Relaxed surfaces of ScAu3Zn2 (P-3m1)

Miller indices refer to the conventional cell with roughly a = 4.6 Å, c = 5.6 Å. A slab's termination, or an adsorbate's site, needn't be the most stable one. Unless it was free, the lattice is the bulk crystal's, which may come from another functional.

A (0001) slab (12 Au, 4 Sc and 8 Zn atoms), relaxed in r2SCAN:
24
Lattice="4.4681 0 0 0 7.7389 0 0 0 26.7218" pbc="T T F"
Au 0 7.62 7.812
Au 2.234 1.354 8.722
Zn 0 2.579 8.725
Zn 2.234 6.391 8.72
Au 0 5.072 9.077
Sc 2.234 3.731 10.344
Sc 0 0.081 10.435
Au 2.234 6.436 11.565
Au 0 2.561 11.795
Zn 2.234 1.237 12.229
Zn 0 5.181 12.249
Au 2.234 3.946 13.289
Au 0 7.663 13.433
Zn 0 2.632 14.493
Zn 2.234 6.427 14.472
Au 2.234 1.309 14.927
Au 0 5.172 15.157
Sc 2.234 3.789 16.287
Sc 0 0.138 16.378
Au 2.234 6.536 17.645
Zn 2.234 1.29 17.997
Au 0 2.515 18
Zn 0 5.218 18.001
Au 2.234 3.989 18.91

A (0001) slab with H added as an adsorbate (24 Au, 1 H, 8 Sc and 16 Zn atoms), relaxed in r2SCAN with the first 34 atoms held:
49
Lattice="4.4681 7.7389 0 -4.4681 7.7389 0 0 0 26.7218" pbc="T T F"
Au 0 7.62 6.562
Au 0 15.359 6.562
Zn 0 2.579 7.475
Zn -2.234 6.391 7.47
Zn 2.234 6.391 7.47
Au -2.234 9.093 7.472
Au 2.234 9.093 7.472
Zn 0 10.318 7.475
Au 0 5.072 7.827
Au 0 12.811 7.827
Sc -2.234 11.47 9.094
Sc 2.234 11.47 9.094
Sc 0 0.081 9.185
Sc 0 7.82 9.185
Au -2.234 6.436 10.315
Au 2.234 6.436 10.315
Au 0 2.561 10.545
Au 0 10.3 10.545
Zn 0 5.181 10.999
Zn -2.234 8.976 10.979
Zn 2.234 8.976 10.979
Zn 0 12.92 10.999
Au -2.234 3.946 12.039
Au 2.234 3.946 12.039
Au 0 7.663 12.183
Au 0 15.401 12.183
Zn 0 2.632 13.243
Zn -2.234 6.427 13.222
Zn 2.234 6.427 13.222
Zn 0 10.371 13.243
Au -2.234 9.048 13.677
Au 2.234 9.048 13.677
Au 0 5.172 13.907
Au 0 12.911 13.907
Sc -2.25 11.573 15.017
Sc 2.254 11.563 15.008
Sc 0.005 0.07 15.165
Sc -0.028 7.795 15.152
Au 2.17 6.576 16.506
Au -0.004 2.546 16.648
Zn 2.22 9.07 16.641
Au 0.007 10.309 16.64
Au -2.191 6.623 16.67
Zn -2.21 9.123 16.669
Zn -0.032 12.928 16.668
Zn -0.038 5.246 16.78
H 0.442 14.609 17.021
Au -2.238 3.954 17.645
Au 2.212 3.997 17.644

A (0001) slab with H added as an adsorbate (24 Au, 1 H, 8 Sc and 16 Zn atoms), relaxed in r2SCAN with the first 34 atoms held:
49
Lattice="4.4681 7.7389 0 -4.4681 7.7389 0 0 0 26.7218" pbc="T T F"
Au 0 7.62 6.562
Au 0 15.359 6.562
Zn 0 2.579 7.475
Zn -2.234 6.391 7.47
Zn 2.234 6.391 7.47
Au -2.234 9.093 7.472
Au 2.234 9.093 7.472
Zn 0 10.318 7.475
Au 0 5.072 7.827
Au 0 12.811 7.827
Sc -2.234 11.47 9.094
Sc 2.234 11.47 9.094
Sc 0 0.081 9.185
Sc 0 7.82 9.185
Au -2.234 6.436 10.315
Au 2.234 6.436 10.315
Au 0 2.561 10.545
Au 0 10.3 10.545
Zn 0 5.181 10.999
Zn -2.234 8.976 10.979
Zn 2.234 8.976 10.979
Zn 0 12.92 10.999
Au -2.234 3.946 12.039
Au 2.234 3.946 12.039
Au 0 7.663 12.183
Au 0 15.401 12.183
Zn 0 2.632 13.243
Zn -2.234 6.427 13.222
Zn 2.234 6.427 13.222
Zn 0 10.371 13.243
Au -2.234 9.048 13.677
Au 2.234 9.048 13.677
Au 0 5.172 13.907
Au 0 12.911 13.907
Sc -2.208 3.836 15.011
Sc 2.208 3.836 15.011
Sc 0 0.056 15.173
Sc 0 7.773 15.159
Au -2.178 6.604 16.617
Au 2.178 6.604 16.617
Zn -2.213 9.096 16.627
Zn 2.213 9.096 16.627
Au 0 10.304 16.643
Zn 0 12.91 16.649
Au 0 2.535 16.663
Zn 0 5.227 16.804
H 0 14.594 17.021
Au -2.229 3.972 17.645
Au 2.229 3.972 17.645

A (0001) slab with H added as an adsorbate (24 Au, 1 H, 8 Sc and 16 Zn atoms), relaxed in r2SCAN with the first 34 atoms held:
49
Lattice="4.4681 7.7389 0 -4.4681 7.7389 0 0 0 26.7218" pbc="T T F"
Au 0 7.62 6.562
Au 0 15.359 6.562
Zn 0 2.579 7.475
Zn -2.234 6.391 7.47
Zn 2.234 6.391 7.47
Au -2.234 9.093 7.472
Au 2.234 9.093 7.472
Zn 0 10.318 7.475
Au 0 5.072 7.827
Au 0 12.811 7.827
Sc -2.234 11.47 9.094
Sc 2.234 11.47 9.094
Sc 0 0.081 9.185
Sc 0 7.82 9.185
Au -2.234 6.436 10.315
Au 2.234 6.436 10.315
Au 0 2.561 10.545
Au 0 10.3 10.545
Zn 0 5.181 10.999
Zn -2.234 8.976 10.979
Zn 2.234 8.976 10.979
Zn 0 12.92 10.999
Au -2.234 3.946 12.039
Au 2.234 3.946 12.039
Au 0 7.663 12.183
Au 0 15.401 12.183
Zn 0 2.632 13.243
Zn -2.234 6.427 13.222
Zn 2.234 6.427 13.222
Zn 0 10.371 13.243
Au -2.234 9.048 13.677
Au 2.234 9.048 13.677
Au 0 5.172 13.907
Au 0 12.911 13.907
Sc -2.234 11.55 15.009
Sc 0.039 0.079 15.135
Sc -0.039 7.818 15.135
Sc 2.234 11.573 15.096
Au -2.234 6.478 16.544
Au 2.234 6.47 16.452
Zn 2.234 8.975 16.573
Au -0.024 2.477 16.715
Au 0.024 10.216 16.715
Zn 0.006 5.177 16.781
Zn -2.234 8.989 16.757
Zn -0.006 12.916 16.781
Au 2.234 3.883 17.627
Au -2.234 4.05 17.838
H 2.234 10.521 18.858

A (0001) slab with CO added as an adsorbate (24 Au, 1 C, 1 O, 8 Sc and 16 Zn atoms), relaxed in r2SCAN with the first 34 atoms held:
50
Lattice="4.4681 7.7389 0 -4.4681 7.7389 0 0 0 26.7218" pbc="T T F"
Au 0 7.62 6.562
Au 0 15.359 6.562
Zn 0 2.579 7.475
Zn -2.234 6.391 7.47
Zn 2.234 6.391 7.47
Au -2.234 9.093 7.472
Au 2.234 9.093 7.472
Zn 0 10.318 7.475
Au 0 5.072 7.827
Au 0 12.811 7.827
Sc -2.234 11.47 9.094
Sc 2.234 11.47 9.094
Sc 0 0.081 9.185
Sc 0 7.82 9.185
Au -2.234 6.436 10.315
Au 2.234 6.436 10.315
Au 0 2.561 10.545
Au 0 10.3 10.545
Zn 0 5.181 10.999
Zn -2.234 8.976 10.979
Zn 2.234 8.976 10.979
Zn 0 12.92 10.999
Au -2.234 3.946 12.039
Au 2.234 3.946 12.039
Au 0 7.663 12.183
Au 0 15.401 12.183
Zn 0 2.632 13.243
Zn -2.234 6.427 13.222
Zn 2.234 6.427 13.222
Zn 0 10.371 13.243
Au -2.234 9.048 13.677
Au 2.234 9.048 13.677
Au 0 5.172 13.907
Au 0 12.911 13.907
Sc 2.234 11.567 15.014
Sc 0.006 0.071 15.136
Sc -0.008 7.81 15.136
Sc -2.234 11.576 15.065
Au -2.236 6.549 16.527
Au 2.233 6.516 16.522
Au 0.005 2.526 16.65
Zn 2.232 9.04 16.623
Zn 0.016 5.193 16.75
Zn -2.236 9.064 16.694
Au -0.008 10.266 16.651
Zn -0.019 12.932 16.751
Au -2.236 3.955 17.64
Au 2.232 3.936 17.831
C 2.213 4.015 19.853
O 2.186 4.113 20.985

A (0001) slab with CO added as an adsorbate (24 Au, 1 C, 1 O, 8 Sc and 16 Zn atoms), relaxed in r2SCAN with the first 34 atoms held:
50
Lattice="4.4681 7.7389 0 -4.4681 7.7389 0 0 0 26.7218" pbc="T T F"
Au 0 7.62 6.562
Au 0 15.359 6.562
Zn 0 2.579 7.475
Zn -2.234 6.391 7.47
Zn 2.234 6.391 7.47
Au -2.234 9.093 7.472
Au 2.234 9.093 7.472
Zn 0 10.318 7.475
Au 0 5.072 7.827
Au 0 12.811 7.827
Sc -2.234 11.47 9.094
Sc 2.234 11.47 9.094
Sc 0 0.081 9.185
Sc 0 7.82 9.185
Au -2.234 6.436 10.315
Au 2.234 6.436 10.315
Au 0 2.561 10.545
Au 0 10.3 10.545
Zn 0 5.181 10.999
Zn -2.234 8.976 10.979
Zn 2.234 8.976 10.979
Zn 0 12.92 10.999
Au -2.234 3.946 12.039
Au 2.234 3.946 12.039
Au 0 7.663 12.183
Au 0 15.401 12.183
Zn 0 2.632 13.243
Zn -2.234 6.427 13.222
Zn 2.234 6.427 13.222
Zn 0 10.371 13.243
Au -2.234 9.048 13.677
Au 2.234 9.048 13.677
Au 0 5.172 13.907
Au 0 12.911 13.907
Sc -2.213 3.858 15.022
Sc 2.214 3.858 15.022
Sc 0.001 7.776 15.121
Sc -0.001 0.016 15.282
Au -2.145 6.525 16.537
Au 2.145 6.524 16.542
Zn -2.212 9.068 16.511
Zn 2.211 9.068 16.51
Au 0 2.568 16.626
Au 0 10.228 16.724
Zn 0 12.869 16.667
Zn -0.001 5.184 16.891
C -0.001 15.366 17.552
Au -2.259 3.936 17.661
Au 2.258 3.934 17.661
O 0.001 15.354 18.715

A (0001) slab (24 Au, 8 Sc and 16 Zn atoms), relaxed in r2SCAN with the first 34 atoms held:
48
Lattice="4.4681 7.7389 0 -4.4681 7.7389 0 0 0 26.7218" pbc="T T F"
Au 0 7.62 6.562
Au 0 15.359 6.562
Zn 0 2.579 7.475
Zn -2.234 6.391 7.47
Zn 2.234 6.391 7.47
Au -2.234 9.093 7.472
Au 2.234 9.093 7.472
Zn 0 10.318 7.475
Au 0 5.072 7.827
Au 0 12.811 7.827
Sc -2.234 11.47 9.094
Sc 2.234 11.47 9.094
Sc 0 0.081 9.185
Sc 0 7.82 9.185
Au -2.234 6.436 10.315
Au 2.234 6.436 10.315
Au 0 2.561 10.545
Au 0 10.3 10.545
Zn 0 5.181 10.999
Zn -2.234 8.976 10.979
Zn 2.234 8.976 10.979
Zn 0 12.92 10.999
Au -2.234 3.946 12.039
Au 2.234 3.946 12.039
Au 0 7.663 12.183
Au 0 15.401 12.183
Zn 0 2.632 13.243
Zn -2.234 6.427 13.222
Zn 2.234 6.427 13.222
Zn 0 10.371 13.243
Au -2.234 9.048 13.677
Au 2.234 9.048 13.677
Au 0 5.172 13.907
Au 0 12.911 13.907
Sc -2.234 11.555 15.021
Sc 2.234 11.557 15.022
Sc 0.002 0.089 15.139
Sc -0.002 7.828 15.139
Au -2.234 6.544 16.496
Au 2.234 6.545 16.485
Au 0 2.522 16.677
Zn -2.234 9.047 16.708
Zn 2.234 9.046 16.708
Au 0 10.261 16.678
Zn 0 5.223 16.769
Zn 0 12.962 16.769
Au -2.234 3.961 17.649
Au 2.234 3.963 17.645
